Relaxed point defects in MgHg2CdSe4 (I-42m)

Each is one defect in a periodic cell, named by the atoms that it adds and removes. Nearby atoms may have rearranged, and its site needn't be the most stable one. Unless it was free, the lattice is the bulk crystal's, which may come from another functional.

One interstitial K atom (Cd6Hg12KMg6Se24, charge +1), loosely relaxed in r2SCAN+rVV10:
49
Lattice="3.0485 -9.1456 -6.0374 3.0485 9.1456 -6.0374 9.1456 -3.0485 6.0374" pbc="T T T"
Hg 7.035 -2.879 -9.296
Se 4.601 1.52 -7.681
Se 7.728 -1.388 -7.416
Se 4.605 -4.404 -7.338
Mg 9.086 2.998 -6.092
Cd 6.083 -6.14 -6.01
Mg 9.115 -3.062 -6.038
Cd 12.007 -0.073 -5.961
Cd 5.91 -0.002 -6.017
Se 4.602 4.373 -4.859
Se 4.484 -7.732 -4.659
Se 13.789 -4.651 -4.661
Se 7.635 1.469 -4.653
Se 7.663 -4.576 -4.609
Se 10.573 -1.675 -4.49
Se 4.514 -1.624 -4.543
Hg 3.1 -6.022 -3.192
Hg 6.193 -8.983 -3.054
Hg 9.236 -6.084 -3.084
Hg 12.284 -3.221 -3.083
Hg 3.009 0.026 -3.144
Hg 6.074 2.894 -3.081
Hg 6.185 -3.065 -3.038
Hg 9.059 -0.073 -3.019
Hg 12.144 2.978 -2.913
Hg 11.975 -9.115 -2.079
Se 7.425 4.718 -1.677
Se 7.64 -7.535 -1.464
Se 4.63 -4.643 -1.548
Se 10.708 -4.605 -1.458
Se 1.44 -1.453 -1.533
Se 4.545 1.473 -1.497
Se 10.371 -10.924 -1.438
Se 7.529 -1.505 -1.409
Se 10.557 1.467 -1.448
Mg 12.048 -0.333 -0.287
Cd 3.054 -3.04 -0.221
Cd 8.854 3.215 -0.149
Mg 12.096 6.049 -0.062
Cd 9.122 -3.081 -0.006
Mg 6.07 0.058 -0.011
Mg 12.098 -6.09 0.075
Se 4.483 -1.442 1.335
Se 10.572 -7.618 1.429
Se 7.601 -4.739 1.388
Se 10.574 -1.502 1.483
Se 7.608 1.431 1.486
K 10.664 1.51 1.76
Hg 5.998 -3.136 2.614

One interstitial K atom (Cd6Hg12KMg6Se24, charge -1), relaxed in r2SCAN+rVV10:
49
Lattice="3.0485 -9.1456 -6.0374 3.0485 9.1456 -6.0374 9.1456 -3.0485 6.0374" pbc="T T T"
Hg 6.244 -2.941 -9.158
Hg 9.283 -0.108 -8.959
Se 4.563 1.664 -7.484
Se 4.739 -4.325 -7.353
Se 7.68 -1.557 -7.42
Cd 6.069 0.036 -6.052
Mg 3.135 -9.044 -5.958
Mg 3.047 -2.987 -5.957
Mg 9.08 3.081 -6.03
Cd 6.138 -6.057 -5.902
Mg 9.174 -3.027 -5.937
Cd 12.167 0.19 -5.853
Se 13.827 -4.533 -4.64
Se 4.528 4.531 -4.619
Se 4.644 -7.671 -4.475
Se 7.707 -4.498 -4.469
Se 4.564 -1.515 -4.534
Se 10.613 -1.474 -4.501
Se 7.584 1.558 -4.544
Hg 8.102 4.95 -4.17
Hg 3.047 -6.045 -3.214
Hg 12.394 -2.901 -3.153
Hg 2.93 0.052 -3.199
Hg 9.15 -6.166 -2.964
Hg 9.063 0.057 -2.986
Hg 6.125 -3.018 -2.926
Hg 11.941 3.232 -2.867
Hg 6.119 3.176 -2.805
Hg 12.194 -8.985 -2.351
Se 10.97 -4.656 -1.692
Se 4.465 1.597 -1.563
Se 4.566 -4.612 -1.543
Se 1.432 -1.37 -1.503
Se 7.538 -7.582 -1.419
Se 10.626 1.528 -1.383
Se 7.59 -1.453 -1.347
Se 7.668 4.684 -1.245
Se 10.632 -10.642 -1.136
Cd 9.531 -3.043 -0.278
Cd 2.965 -3.027 -0.129
Mg 5.998 0.224 -0.125
Mg 12.139 0.011 0.021
Cd 9.035 2.999 0.177
Se 8.079 -4.881 0.956
Se 4.427 -1.256 1.186
Se 10.546 -1.33 1.504
Se 10.671 -7.4 1.592
Se 7.596 1.326 1.606
K 7.345 -2.047 1.985

One interstitial K atom (Cd6Hg12KMg6Se24, atomic moments summing to 0.7 μB), relaxed in r2SCAN+rVV10:
49
Lattice="3.0485 -9.1456 -6.0374 3.0485 9.1456 -6.0374 9.1456 -3.0485 6.0374" pbc="T T T"
Hg 6.21 -2.896 -9.195
Hg 9.264 -0.139 -8.997
Se 4.543 1.634 -7.472
Se 7.665 -1.535 -7.439
Se 4.787 -4.277 -7.338
Mg 9.114 2.915 -6.165
Mg 9.183 -3.006 -6.005
Cd 6.081 0.053 -6.03
Mg 3.139 -9.039 -5.915
Cd 6.153 -6.04 -5.898
Mg 3.096 -2.971 -5.93
Cd 12.194 0.164 -5.831
Se 13.762 -4.503 -4.639
Se 4.506 4.533 -4.623
Se 4.66 -7.64 -4.452
Se 7.724 -4.459 -4.494
Se 4.6 -1.505 -4.497
Se 10.617 -1.5 -4.521
Se 7.613 1.601 -4.547
Hg 8.197 5.055 -4.087
Hg 2.958 0.064 -3.188
Hg 3.039 -6.062 -3.121
Hg 9.177 -6.139 -3.062
Hg 12.305 -2.95 -3.07
Hg 9.068 0.02 -3.009
Hg 6.12 -3.049 -2.904
Hg 6.081 3.175 -2.876
Hg 12.009 3.155 -2.901
Hg 12.25 -8.929 -2.33
Se 10.889 -4.679 -1.589
Se 7.646 -7.642 -1.496
Se 4.573 -4.619 -1.458
Se 1.392 -1.34 -1.526
Se 4.481 1.596 -1.538
Se 7.586 -1.457 -1.356
Se 10.648 1.485 -1.419
Se 7.682 4.689 -1.355
Se 10.697 -10.607 -1.117
Cd 9.418 -3.084 -0.216
Cd 2.857 -3.034 -0.188
Mg 6.003 0.197 -0.127
Mg 12.12 -0.023 0.032
Cd 9.083 2.993 0.085
Se 7.77 -4.798 1.121
Se 4.439 -1.396 1.189
Se 10.536 -1.36 1.519
Se 10.705 -7.402 1.589
Se 7.633 1.358 1.557
K 7.399 -1.863 2.015
